Relaxed surfaces of Ga2Te5 (I4/m)

Miller indices refer to the conventional cell with roughly a = 7.9 Å, c = 6.9 Å. A slab's termination, or an adsorbate's site, needn't be the most stable one. Unless it was free, the lattice is the bulk crystal's, which may come from another functional.

A (231) slab (20 Ga and 50 Te atoms), relaxed in r2SCAN+rVV10:
70
Lattice="13.2375 0 0 -2.2673 15.7212 0 0 0 24.8222" pbc="T T F"
Te 9.234 1.722 7.289
Te 2.376 1.691 7.414
Te -0.032 0.389 7.592
Te 9.007 6.193 7.783
Te 2.417 6.259 7.86
Ga 8.279 3.79 8.512
Te 5.604 4.159 8.504
Te 12.215 4.26 8.536
Ga 6.645 6.54 8.641
Ga 1.608 3.941 8.692
Ga 0.078 6.618 8.847
Te 5.208 8.604 9.027
Te 11.808 8.65 9.083
Te 7.561 10.153 9.449
Te 3.75 11.956 9.433
Te 10.395 12.04 9.44
Te 0.952 10.197 9.469
Ga 9.843 1.106 9.691
Te 5.95 0.677 9.774
Ga 3.421 1.066 9.865
Te 12.519 0.817 10.24
Ga 2.885 14.108 10.647
Te 0.239 14.422 10.573
Te 6.856 14.432 10.55
Ga 9.438 14.025 10.806
Te 2.331 3.118 11.132
Te 8.89 3.128 11.096
Te 4.779 4.693 11.421
Te 11.366 4.68 11.421
Te 7.348 6.469 11.595
Te 0.704 6.438 11.689
Ga 4.555 11.321 11.803
Ga 11.196 11.359 11.812
Te 0.582 10.904 12.123
Te 7.179 10.86 12.109
Te 3.769 8.894 12.7
Te 10.41 8.938 12.714
Ga 6.393 8.438 13.011
Ga -0.204 8.477 13.019
Te 3.647 13.36 13.133
Te 10.241 13.329 13.227
Te -0.427 15.105 13.402
Te 6.223 15.118 13.401
Te 10.967 0.949 13.726
Te 4.288 0.959 13.691
Ga 8.151 5.772 14.016
Te 4.112 5.376 14.25
Ga 1.467 5.69 14.175
Te 10.733 5.366 14.272
Te 7.338 3.26 14.583
Ga 3.198 3.011 14.957
Te 0.669 3.4 15.049
Ga 10.013 2.971 15.132
Te 0.602 7.842 15.389
Te 7.194 7.758 15.382
Te 3.4 9.6 15.353
Te 10.028 9.645 15.373
Te 5.781 11.147 15.739
Te -0.856 11.194 15.796
Ga 4.273 13.18 15.975
Ga 5.011 0.135 16.13
Ga 10.944 13.258 16.181
Ga 11.577 0.287 16.31
Te 5.374 15.538 16.287
Te -1.253 15.639 16.318
Te 1.935 13.539 16.962
Te 8.582 13.605 17.039
Te 6.651 3.688 17.23
Te 4.243 2.386 17.408
Te 10.622 2.354 17.533

A (213) slab (12 Ga and 30 Te atoms), relaxed in r2SCAN+rVV10:
42
Lattice="6.6188 0 0 -1.7772 17.234 0 0 0 26.5982" pbc="T T F"
Te 5.852 0.435 6.919
Te 2.482 13.68 7.166
Te 1.968 16.286 8.157
Ga 4.407 13.43 8.737
Te -0.724 11.294 9.014
Ga 0.407 0.97 9.069
Te 4.198 7.465 9.201
Te 2.765 1.927 9.4
Te -0.737 15.228 9.821
Te 3.53 9.989 10.294
Ga -0.44 7.261 10.733
Ga 0.273 12.996 10.8
Te 1.096 5.17 10.91
Te 2.811 13.002 11.336
Te 5.998 1.126 11.482
Ga 2.01 1.355 11.846
Te 1.001 9.11 11.871
Te 5.268 3.926 12.322
Ga 2.006 6.828 12.761
Te 1.215 16.323 12.859
Te 4.589 6.766 13.26
Te -0.544 12.552 13.339
Te 2.83 2.995 13.739
Ga 2.038 12.489 13.837
Te -1.223 15.391 14.277
Te 3.043 10.208 14.728
Ga 3.812 0.728 14.752
Te 6.443 0.957 15.116
Te 1.233 6.316 15.262
Te 2.948 14.148 15.688
Ga 3.772 6.321 15.798
Ga 4.484 12.056 15.865
Te 0.515 9.328 16.304
Te 4.781 4.089 16.777
Te 3.056 0.156 17.198
Te -0.154 11.853 17.398
Ga 5.415 1.113 17.529
Te 4.768 8.023 17.584
Ga -0.362 5.887 17.861
Te 2.076 3.032 18.441
Te 1.562 5.637 19.432
Te -0.03 1.648 19.679

A (143) slab (14 Ga and 35 Te atoms), relaxed in r2SCAN+rVV10:
49
Lattice="6.6188 0 0 -2.2673 22.4392 0 0 0 24.6399" pbc="T T F"
Te 0.815 7.034 6.784
Te 4.259 4.026 7.035
Ga 2.91 6.061 7.762
Te 1.372 2.264 7.891
Te 5.741 0.643 8.143
Te 0.671 20.451 8.527
Te -1.172 13.201 8.578
Te 2.362 10.382 8.757
Te 0.099 8.491 9.079
Ga -1.699 21.212 9.066
Ga 5.005 4.461 9.501
Ga 0.774 12.191 9.809
Te 1.025 4.176 9.903
Te 4.109 6.913 9.889
Te 3.851 19.059 10.131
Te 0.759 16.33 10.351
Ga -0.136 18.815 10.375
Te 4.864 14.842 10.847
Ga 3.341 10.813 11.187
Te 4.224 2.719 11.321
Te -0.742 10.481 11.63
Te 1.189 0.131 11.712
Te 2.297 13.186 11.688
Ga 0.141 2.536 11.859
Te 3.064 20.972 12.32
Ga 1.636 16.968 12.781
Te 0.588 19.373 12.928
Te -0.519 6.318 12.952
Te 2.519 9.023 13.01
Te 4.172 16.785 13.318
Ga 5.055 8.691 13.453
Te 3.532 4.662 13.793
Ga 1.914 0.689 14.265
Te 1.018 3.174 14.289
Te 4.545 0.445 14.509
Te 0.752 15.328 14.737
Ga 1.003 7.313 14.83
Te 4.287 12.591 14.75
Ga 3.391 15.043 15.139
Te 1.679 11.013 15.561
Ga 1.209 20.731 15.574
Te -0.585 9.122 15.883
Te 2.949 6.303 16.062
Te -1.161 21.493 16.113
Te 2.655 18.861 16.497
Te 0.405 17.24 16.748
Ga -1.133 13.443 16.878
Te 4.137 15.478 17.604
Te 0.962 12.47 17.856

A (312) slab (24 Ga and 60 Te atoms), relaxed in r2SCAN+rVV10:
84
Lattice="13.2375 0 0 0.4901 16.3049 0 0 0 26.4809" pbc="T T F"
Te 2.568 2.573 7.332
Te 9.1 2.556 7.375
Te 12.737 15.992 7.375
Te 6.082 16.053 7.402
Te 3.485 12.784 7.526
Ga 8.027 0.388 8.108
Ga 1.286 0.587 8.165
Te 12.674 11.73 8.608
Te 5.816 11.838 8.634
Te 9.508 14.439 8.765
Te 4.701 2.049 9.119
Te 11.258 2.103 9.093
Ga 6.95 14.238 9.134
Te 10.921 8.409 9.242
Ga 13.351 14.139 9.17
Te 4.25 8.401 9.25
Te 0.712 5.55 9.411
Te 7.342 5.584 9.379
Te 2.798 14.738 9.394
Ga 3.071 6.36 10.139
Ga 9.716 6.378 10.101
Te 0.715 1.325 10.92
Te 7.342 1.347 10.899
Te 6.425 7.966 11.012
Ga 11.712 11.981 10.994
Te 10.731 4.195 11.148
Te 13.047 7.955 11.075
Ga 1.543 3.778 11.179
Ga 8.112 3.803 11.171
Te 4.139 4.211 11.171
Ga 5.028 12.074 11.23
Te 9.081 11.645 11.325
Te 2.442 11.603 11.377
Te 5.977 14.499 11.59
Te 12.424 14.481 11.62
Te 2.482 7.397 12.819
Te 9.102 7.4 12.821
Te 5.917 10.265 12.899
Te 12.516 10.28 12.875
Ga 9.932 9.862 13.039
Ga 3.322 9.855 13.135
Te 1.676 13.896 13.217
Ga 6.361 1.647 13.346
Te 8.497 13.91 13.264
Ga 12.989 1.639 13.442
Te 3.766 1.236 13.582
Te 10.405 1.221 13.606
Te 0.581 4.101 13.659
Te 7.201 4.105 13.662
Te 4.196 13.307 14.891
Te 10.987 13.325 14.861
Te 7.731 16.203 15.104
Te 1.092 16.161 15.156
Te 5.545 7.29 15.309
Te 12.19 7.306 15.333
Ga 1.571 7.698 15.31
Ga 8.14 7.723 15.302
Ga 5.146 15.732 15.251
Te 9.873 3.546 15.406
Te 3.258 3.535 15.469
Ga 11.699 15.825 15.487
Te 2.341 10.154 15.582
Te 8.968 10.176 15.561
Ga 6.612 5.141 16.342
Ga 13.205 5.123 16.38
Te 2.341 5.917 17.102
Te 8.971 5.951 17.07
Te 7.375 13.068 17.087
Te 5.434 3.1 17.231
Te 12 3.093 17.239
Ga 3.223 13.568 17.347
Ga 10.06 13.667 17.311
Te 11.663 9.398 17.387
Te 4.982 9.452 17.362
Te 0.665 13.367 17.716
Te 4.357 15.968 17.847
Te 10.736 16.076 17.873
Ga 8.398 10.914 18.316
Ga 1.656 11.113 18.373
Te 6.688 15.022 18.955
Te 0.583 8.945 19.106
Te 7.115 8.928 19.148
Te 4.091 11.754 19.079
Te 10.674 11.814 19.106

A (323) slab (14 Ga and 35 Te atoms), relaxed in r2SCAN+rVV10:
49
Lattice="10.5424 0 0 -0.8081 13.0895 0 0 0 26.2067" pbc="T T F"
Te 9.562 3.772 7.142
Te 5.232 3.263 7.998
Ga 7.706 2.412 8.22
Te 0.992 2.21 8.336
Te 4.267 7.331 8.613
Te 6.577 13.006 8.649
Te 2.112 12.725 9.287
Ga 5.139 0.985 9.399
Te -0.233 6.977 9.499
Ga 2.255 6.292 9.706
Te 6.04 5.485 9.815
Te 9.454 11.042 10.243
Te 2.023 3.736 10.468
Te 8.173 3.296 10.992
Ga 10.203 4.887 11.069
Te 5.016 10.586 11.136
Ga 7.514 9.836 11.327
Te 0.682 9.221 11.475
Ga 2.749 0.031 11.856
Te 7.248 7.32 11.955
Te 4.909 1.551 12.096
Te 2.844 6.825 12.485
Ga 4.928 8.38 12.583
Te 0.502 1.126 12.749
Te 6.079 12.616 13.103
Te 1.923 11.017 13.457
Ga 8.038 3.763 13.624
Te 10.123 5.318 13.722
Te 8.058 10.591 14.11
Te 5.719 4.823 14.252
Ga -0.324 12.112 14.351
Te 1.742 2.922 14.732
Ga 5.452 2.307 14.88
Te 7.95 1.556 15.071
Ga 2.764 7.256 15.137
Te 4.793 8.846 15.214
Te 0.401 8.406 15.738
Te 3.512 1.101 15.963
Te 6.927 6.657 16.391
Ga 0.169 5.85 16.501
Te 2.657 5.165 16.707
Ga 7.828 11.157 16.808
Te -0.495 12.507 16.92
Te 8.699 4.812 17.594
Te 5.582 12.226 17.558
Te 1.432 9.932 17.871
Ga 5.261 9.73 17.987
Te 7.735 8.88 18.208
Te 3.405 8.371 19.064

A (112) slab (8 Ga and 20 Te atoms), relaxed in r2SCAN+rVV10:
28
Lattice="6.6188 0 0 0 11.3217 0 0 0 26.0862" pbc="T T F"
Te 5.898 1.149 6.862
Te 4.312 8.579 7.757
Te 3.797 11.313 8.314
Ga 0.432 2.045 8.899
Te 2.795 3.036 9.057
Ga 6.295 8.582 9.267
Te 1.116 6.544 9.993
Te 1.076 10.549 10.123
Te 6.011 2.633 11.235
Ga 2.038 8.512 11.503
Ga 2.019 2.89 11.557
Te 5.274 5.57 11.586
Te 4.614 8.495 12.027
Te 2.99 0.822 12.95
Te 2.832 4.839 13.136
Te 1.208 8.487 14.06
Te 0.547 0.091 14.5
Ga 3.802 2.771 14.529
Ga 3.783 8.471 14.583
Te 6.43 3.028 14.851
Te 4.746 6.434 15.963
Te 4.706 10.439 16.093
Ga 6.146 8.401 16.82
Te 3.027 2.625 17.029
Ga 5.389 3.615 17.188
Te 2.025 5.67 17.772
Te 1.509 8.403 18.329
Te 6.543 4.512 19.224

A (123) slab (12 Ga and 30 Te atoms), relaxed in r2SCAN+rVV10:
42
Lattice="6.6188 0 0 1.7772 17.234 0 0 0 27.1561" pbc="T T F"
Te 5.925 1.71 6.767
Te 3.811 0.888 8.419
Te 6.107 15.321 8.381
Ga 0.441 3.073 8.537
Te 2.82 4.019 8.529
Te 1.04 7.882 8.794
Ga 8.111 15.593 9.832
Te 1.086 0.456 10.346
Te 5.521 7.107 10.449
Te 4.601 10.001 10.619
Te 6.033 4.104 10.707
Ga 2.215 8.958 10.737
Ga 2.034 4.383 11.001
Te 2.91 13.711 10.952
Ga 3.82 15.94 12.065
Te 2.824 6.536 12.245
Te 6.395 16.006 12.582
Te 7.081 13.045 12.682
Te 2.962 2.607 12.794
Te 1.212 10.1 12.88
Ga 3.831 10.371 13.127
Ga 3.768 4.78 14.029
Te 6.387 5.05 14.276
Te 4.637 12.544 14.362
Te 0.518 2.106 14.474
Te 2.981 16.379 14.574
Te 4.775 8.615 14.911
Ga 5.556 16.445 15.091
Te 4.689 1.44 16.204
Ga 5.565 10.767 16.155
Ga 5.384 6.193 16.419
Te 1.566 11.047 16.449
Te 2.998 5.149 16.537
Te 2.078 8.044 16.707
Te 6.513 14.695 16.81
Ga 7.884 16.792 17.324
Te 6.558 7.268 18.362
Te 4.779 11.131 18.627
Ga 7.158 12.077 18.619
Te 3.788 14.263 18.737
Te 3.269 17.064 18.776
Te 1.674 13.441 20.389

A (111) slab (10 Ga and 25 Te atoms), relaxed in r2SCAN+rVV10:
35
Lattice="10.5424 0 0 4.4631 9.5511 0 0 0 25.1751" pbc="T T F"
Te 9.533 2.899 7.459
Te 5.176 2.199 8.117
Ga 7.645 1.35 8.197
Te 11.843 8.352 8.209
Te 0.966 1.115 8.284
Te 7.369 7.95 8.852
Ga 9.58 9.282 9.055
Te 4.244 6.078 9.437
Te 10.339 5.557 10.289
Te 6.001 4.079 10.406
Ga 2.309 4.827 10.455
Te 1.982 2.175 10.672
Te 8.157 1.652 11.072
Ga 10.167 3.212 11.468
Ga 7.198 7.94 11.452
Te 9.374 9.403 11.918
Te 4.946 8.846 12.508
Te 11.35 7.225 12.588
Te 7.212 5.603 12.667
Te 2.785 5.046 13.257
Ga 8.071 1.686 13.707
Ga 4.96 6.51 13.723
Te 10.081 3.247 14.103
Te 5.714 2.723 14.503
Ga 5.387 0.071 14.72
Te 1.694 0.819 14.769
Te 12.362 8.892 14.886
Te 7.915 8.372 15.738
Ga 2.578 5.168 16.12
Te 4.79 6.499 16.323
Te 6.729 3.783 16.891
Ga 10.593 3.548 16.979
Te 10.858 6.097 16.966
Te 2.52 2.7 17.059
Te 8.705 1.999 17.716

A (211) slab (16 Ga and 40 Te atoms), relaxed in r2SCAN+rVV10:
56
Lattice="10.5424 0 0 1.6162 13.1385 0 0 0 26.9556" pbc="T T F"
Te 0.501 0.008 7.662
Te 4.126 3.588 8.061
Te 5.024 10.167 8.097
Te 8.134 12.879 8.547
Te 10.317 4.17 8.554
Te 7.322 6.349 8.611
Te 11.279 10.956 8.589
Ga 5.211 7.691 8.909
Ga 4.583 1.26 9.028
Te 2.779 7.005 9.205
Ga 1.955 3.231 9.52
Ga 2.859 9.575 9.505
Te 2.146 0.497 9.854
Te 7.067 10.825 10.211
Te 6.281 4.317 10.262
Ga 10.288 5.142 10.947
Te 9.338 1.256 11.23
Te 10.236 7.799 11.198
Ga 11.139 11.77 11.187
Te 4.969 1.726 11.858
Te 5.825 8.325 11.864
Te 1.982 4.15 12.002
Te 2.799 10.561 11.97
Te 8.157 4.612 12.483
Te 8.971 11.129 12.519
Ga 8.083 7.248 12.582
Ga 7.213 0.616 12.651
Te 0.795 1.783 13.462
Te 1.63 8.169 13.493
Ga 5.753 9.336 14.305
Ga 4.884 2.704 14.374
Te 5.612 11.961 14.436
Te 4.809 5.34 14.472
Te 10.985 5.802 14.953
Te 11.784 12.53 14.986
Te 7.142 1.627 15.092
Te 7.998 8.226 15.098
Te 3.629 8.696 15.725
Te 2.73 2.153 15.757
Ga 3.444 11.32 15.769
Ga 2.678 4.81 16.009
Te 6.686 5.634 16.694
Te 7.516 12.265 16.745
Te 10.821 9.454 17.101
Ga 11.012 6.72 17.436
Ga 10.108 0.377 17.451
Te 10.188 2.947 17.751
Ga 8.384 8.692 17.928
Ga 7.756 2.26 18.047
Te 5.645 3.603 18.344
Te 2.65 5.782 18.401
Te 6.449 10.211 18.408
Te 3.304 12.134 18.367
Te 8.841 6.363 18.894
Te 9.559 12.923 18.859
Te 1.923 9.944 19.293
